Relaxed structures from a DFT study of a free-standing (100) film of 6 cation layers cut from monoclinic (P21/c) ZrO2; at +1.5% biaxial strain, bare

They can include metastable forms, forms that only their symmetry keeps from distorting, and reference structures, such as a clean host or a free molecule. Many lattices were held, and may come from another functional. Learned potentials proposed many of the starting structures, and made any amorphous part.

A bulk crystal (ZrO2), relaxed in r2SCAN+rVV10 with the lattice of the film's plane held:
{"group": "P2_1/c", "cell": {"a": 5.073, "b": 5.312, "c": 5.371, "beta": 99.17}, "sites": [["O", "4e", 0.0714, 0.1625, 0.842], ["O", "4e", 0.4472, 0.7409, 0.9769], ["Zr", "4e", 0.2774, 0.0437, 0.2111]]}

A film (24 O and 12 Zr atoms), relaxed in r2SCAN+rVV10:
36
Lattice="5.3121 0 0 0 5.3707 0 0 0 28.2" pbc="T T F"
O 1.028 1.452 6.993
O 1.639 4.137 6.993
Zr 2.274 0.359 8.028
Zr 0.394 3.044 8.028
O 3.927 1.642 8.767
O 4.052 4.328 8.767
O 1.377 1.832 9.461
O 1.29 4.517 9.461
Zr 5.04 0.424 10.206
Zr 2.939 3.109 10.206
O 4.453 2.228 11.234
O 3.527 4.914 11.234
O 0.853 0.423 11.966
O 1.813 3.108 11.965
Zr 0.256 2.241 12.988
Zr 2.409 4.926 12.988
O 3.937 0.843 13.829
O 4.041 3.529 13.829
O 1.385 1.015 14.37
O 1.282 3.7 14.371
Zr 2.913 2.303 15.211
Zr 5.066 4.988 15.211
O 4.47 1.434 16.235
O 3.511 4.119 16.235
O 1.797 2.314 16.965
O 0.872 4.999 16.966
Zr 0.285 1.431 17.994
Zr 2.386 4.117 17.994
O 3.948 0.024 18.739
O 4.035 2.709 18.739
O 1.398 0.213 19.433
O 1.273 2.898 19.433
Zr 3.053 1.497 20.173
Zr 4.932 4.183 20.172
O 4.299 0.405 21.207
O 3.687 3.09 21.207
